Relaxed structures: YRh2Pt

One point defect at a time was put into YRh2Pt: Y vacancy (20-fold site); Y vacancy (16-fold site); Pt vacancy (site 2 of 2). The perfect cell has 36 atoms. Its lattice was held, and the atoms relaxed.

YRh2Pt (C2/m), relaxed in r2SCAN:
{"group": "C2/m", "cell": {"a": 9.1, "b": 5.254, "c": 9.269, "beta": 109.1}, "sites": [["Pt", "2d", 0, 0.5, 0.5], ["Pt", "4i", 0.1667, 0.5, 0.0007], ["Rh", "4i", 0.0847, 0.5, 0.2504], ["Rh", "8j", 0.1675, 0.248, 0.75], ["Y", "2a", 0, 0, 0], ["Y", "4i", 0.1382, 0, 0.4153]]}

YRh2Pt (C2/m), relaxed in PBEsol:
{"group": "C2/m", "cell": {"a": 9.046, "b": 5.223, "c": 9.198, "beta": 109.14}, "sites": [["Pt", "2d", 0, 0.5, 0.5], ["Pt", "4i", 0.1667, 0.5, 0.0005], ["Rh", "4i", 0.0846, 0.5, 0.2504], ["Rh", "8j", 0.1675, 0.2481, 0.7499], ["Y", "2a", 0, 0, 0], ["Y", "4i", 0.1385, 0, 0.4161]]}

YRh2Pt (C2/m), relaxed in r2SCAN+SOC:
{"group": "C2/m", "cell": {"a": 9.105, "b": 5.256, "c": 9.256, "beta": 109.14}, "sites": [["Pt", "2d", 0, 0.5, 0.5], ["Pt", "4i", 0.1666, 0.5, 0.0006], ["Rh", "4i", 0.0847, 0.5, 0.2503], ["Rh", "8j", 0.1675, 0.248, 0.7501], ["Y", "2a", 0, 0, 0], ["Y", "4i", 0.1383, 0, 0.4155]]}

A neutral Y vacancy (20-fold site) in YRh2Pt (C2/m), 36-atom cell, relaxed in r2SCAN:
{"group": "C2/m", "cell": {"a": 9.1, "b": 15.762, "c": 9.269, "beta": 109.1}, "sites": [["Pt", "2d", 0, 0.5, 0.5], ["Pt", "4h", 0, 0.1681, 0.5], ["Pt", "4i", 0.1702, 0.5, 0.0019], ["Pt", "8j", 0.1641, 0.1624, 0.0016], ["Rh", "4i", 0.0832, 0.5, 0.2487], ["Rh", "8j", 0.0848, 0.1684, 0.2498], ["Rh", "8j", 0.1655, 0.4155, 0.7504], ["Rh", "8j", 0.1679, 0.2503, 0.7547], ["Rh", "8j", 0.1696, 0.0834, 0.7493], ["Y", "4g", 0, 0.3322, 0], ["Y", "4i", 0.1293, 0, 0.3946], ["Y", "8j", 0.1394, 0.3344, 0.415]]}

A neutral Y vacancy (20-fold site) in YRh2Pt (C2/m), 36-atom cell, relaxed in PBEsol:
{"group": "C2/m", "cell": {"a": 9.046, "b": 15.668, "c": 9.198, "beta": 109.14}, "sites": [["Pt", "2d", 0, 0.5, 0.5], ["Pt", "4h", 0, 0.1684, 0.5], ["Pt", "4i", 0.1714, 0.5, 0.0017], ["Pt", "8j", 0.1636, 0.1622, 0.0011], ["Rh", "4i", 0.0829, 0.5, 0.248], ["Rh", "8j", 0.0849, 0.1683, 0.2502], ["Rh", "8j", 0.1655, 0.4155, 0.75], ["Rh", "8j", 0.168, 0.2503, 0.7551], ["Rh", "8j", 0.1691, 0.0834, 0.7485], ["Y", "4g", 0, 0.3325, 0], ["Y", "4i", 0.1308, 0, 0.3978], ["Y", "8j", 0.1393, 0.3342, 0.4154]]}

A neutral Y vacancy (16-fold site) in YRh2Pt (C2/m), 36-atom cell, relaxed in r2SCAN:
35
Lattice="0 9.1003 0 7.8811 4.5501 0 -2.627 -1.5167 -8.7587" pbc="T T T"
Pt -0.009 6.062 -8.758
Pt 5.212 9.076 -8.752
Pt 0.019 0.019 -8.75
Pt 2.653 4.557 -8.75
Y 2.614 7.576 -8.45
Rh -1.299 0.754 -6.587
Rh 1.307 0.768 -6.561
Rh 2.631 3.048 -6.587
Rh -1.339 5.294 -6.591
Rh 1.311 5.292 -6.572
Rh 3.945 5.298 -6.561
Rh -0.016 7.59 -6.572
Rh 5.257 7.584 -6.556
Rh 3.943 9.861 -6.556
Y -0.001 3.034 -5.125
Y 5.254 3.033 -5.125
Pt 2.631 1.588 -4.381
Pt -0.065 6.029 -4.394
Pt 5.318 6.035 -4.381
Y 2.627 4.809 -3.758
Y 0.224 8.971 -3.758
Y 5.049 8.982 -3.7
Rh 1.319 2.319 -2.198
Rh 3.936 2.326 -2.199
Rh -0.033 4.53 -2.206
Rh 5.294 4.533 -2.198
Rh 6.61 6.796 -2.199
Rh 6.534 11.357 -2.206
Rh 1.301 6.818 -2.148
Rh 3.946 6.817 -2.142
Rh 2.622 9.109 -2.142
Pt -0.003 3.041 -0.018
Y 2.63 4.56 -0.008
Y 0.01 9.098 -0.008
Pt 5.259 12.128 -0.018

A neutral Y vacancy (16-fold site) in YRh2Pt (C2/m), 36-atom cell, relaxed in PBEsol:
35
Lattice="0 9.0457 0 7.8338 4.5228 0 -2.6113 -1.5076 -8.6898" pbc="T T T"
Pt 0.014 0.014 -8.683
Pt 2.63 4.528 -8.683
Pt -0.006 6.027 -8.687
Pt 5.191 9.028 -8.684
Y 2.601 7.532 -8.433
Rh -1.292 0.75 -6.533
Rh 1.301 0.758 -6.51
Rh 2.615 3.029 -6.533
Rh -1.327 5.264 -6.534
Rh 1.308 5.266 -6.517
Rh 3.918 5.27 -6.51
Rh -0.008 7.545 -6.517
Rh 5.222 7.54 -6.506
Rh 3.919 9.798 -6.506
Y -0.001 3.016 -5.081
Y 5.223 3.014 -5.081
Pt -0.054 6 -4.356
Pt 2.614 1.567 -4.347
Pt 5.275 6.003 -4.347
Y 2.611 4.747 -3.721
Y 0.194 8.933 -3.721
Y 5.042 8.941 -3.672
Rh 1.31 2.301 -2.179
Rh 3.912 2.307 -2.179
Rh -0.031 4.505 -2.185
Rh 5.259 4.507 -2.179
Rh 6.565 6.758 -2.179
Rh 6.497 11.289 -2.185
Rh 1.297 6.779 -2.137
Rh 3.921 6.777 -2.134
Rh 2.607 9.053 -2.134
Pt -0.003 3.022 -0.013
Y 2.613 4.531 -0.002
Y 0.008 9.043 -0.002
Pt 5.227 12.055 -0.013

A neutral Pt vacancy (site 2 of 2) in YRh2Pt (C2/m), 36-atom cell, relaxed in r2SCAN:
35
Lattice="0 9.1003 0 7.8811 4.5501 0 -2.627 -1.5167 -8.7587" pbc="T T T"
Pt 2.592 4.562 -8.755
Pt -0.008 9.064 -8.755
Y -0.001 3.106 -8.746
Pt -2.574 4.58 -8.742
Y -2.564 7.546 -8.746
Rh -1.306 0.747 -6.562
Rh 1.293 0.747 -6.586
Rh 2.621 3.045 -6.562
Rh 1.297 5.319 -6.584
Rh 3.921 5.296 -6.586
Rh 0 7.564 -6.584
Rh 5.254 7.596 -6.592
Rh 3.952 9.852 -6.592
Rh -1.307 5.312 -6.516
Y 2.639 7.591 -5.167
Y -0.001 3.02 -5.122
Y 5.242 3.04 -5.122
Pt 0.036 6.087 -4.363
Pt 5.225 6.082 -4.374
Pt 2.625 10.584 -4.374
Y 5.284 9.118 -3.655
Y -0.014 -0.008 -3.648
Y 2.614 4.542 -3.648
Rh 1.303 2.27 -2.188
Rh 0.012 4.546 -2.167
Rh 5.244 4.544 -2.188
Rh 6.571 6.837 -2.192
Rh 1.363 6.854 -2.16
Rh 3.901 6.853 -2.182
Rh 2.631 9.052 -2.182
Rh 3.952 11.372 -2.192
Rh 6.57 11.388 -2.167
Pt 0 3.025 -0.013
Pt 5.247 3.037 -0.013
Y 5.197 9.067 -0.013

A neutral Pt vacancy (site 2 of 2) in YRh2Pt (C2/m), 36-atom cell, relaxed in PBEsol:
35
Lattice="0 9.0457 0 7.8338 4.5228 0 -2.6113 -1.5076 -8.6898" pbc="T T T"
Y 0 3.094 -8.678
Pt -2.583 4.539 -8.679
Pt 2.599 4.52 -8.685
Y -2.543 7.499 -8.678
Pt -0.009 9.037 -8.685
Rh -1.299 0.746 -6.503
Rh 1.288 0.744 -6.527
Rh 2.608 3.025 -6.503
Rh -1.299 5.281 -6.486
Rh 1.29 5.286 -6.547
Rh 3.899 5.266 -6.527
Rh 0 7.52 -6.547
Rh 5.222 7.551 -6.532
Rh 3.928 9.793 -6.532
Y -0.001 3.007 -5.077
Y 5.215 3.019 -5.077
Y 2.619 7.542 -5.113
Pt 5.192 6.047 -4.334
Pt 0.035 6.051 -4.34
Pt 2.61 10.519 -4.334
Y -0.012 -0.006 -3.627
Y 2.6 4.516 -3.627
Y 5.247 9.06 -3.631
Rh 1.295 2.259 -2.171
Rh 0.009 4.518 -2.161
Rh 5.215 4.515 -2.171
Rh 3.879 6.809 -2.152
Rh 6.532 6.795 -2.174
Rh 2.614 9.001 -2.152
Rh 3.928 11.305 -2.174
Rh 6.528 11.318 -2.161
Rh 1.349 6.809 -2.143
Pt 0 3.013 -0.009
Pt 5.221 3.017 -0.009
Y 5.159 9.009 -0.009

A neutral Pt vacancy (site 2 of 2) in YRh2Pt (C2/m), 36-atom cell, relaxed in r2SCAN+SOC:
35
Lattice="0 9.1045 0 7.8847 4.5523 0 -2.6282 -1.5174 -8.7442" pbc="T T T"
Y -0.001 3.111 -8.732
Pt -2.581 4.579 -8.729
Pt 2.598 4.56 -8.741
Y -2.563 7.548 -8.732
Pt -0.008 9.074 -8.741
Rh 1.295 0.748 -6.575
Rh 1.299 5.321 -6.575
Rh 3.923 5.3 -6.575
Rh 0.001 7.569 -6.575
Rh 5.257 7.6 -6.581
Rh 3.954 9.857 -6.581
Rh -1.306 0.749 -6.549
Rh 2.624 3.046 -6.549
Rh -1.307 5.315 -6.509
Y 2.64 7.594 -5.157
Y 0 3.022 -5.112
Y 5.245 3.041 -5.112
Pt 0.037 6.091 -4.356
Pt 5.227 6.086 -4.365
Pt 2.627 10.588 -4.365
Y 5.286 9.122 -3.652
Y -0.014 -0.007 -3.645
Y 2.615 4.544 -3.645
Rh 1.303 2.271 -2.184
Rh 0.011 4.548 -2.163
Rh 5.247 4.545 -2.184
Rh 6.573 6.84 -2.186
Rh 1.362 6.856 -2.155
Rh 3.903 6.855 -2.176
Rh 2.632 9.057 -2.176
Rh 3.954 11.377 -2.186
Rh 6.573 11.392 -2.163
Pt 0 3.026 -0.011
Pt 5.249 3.039 -0.011
Y 5.196 9.069 -0.013
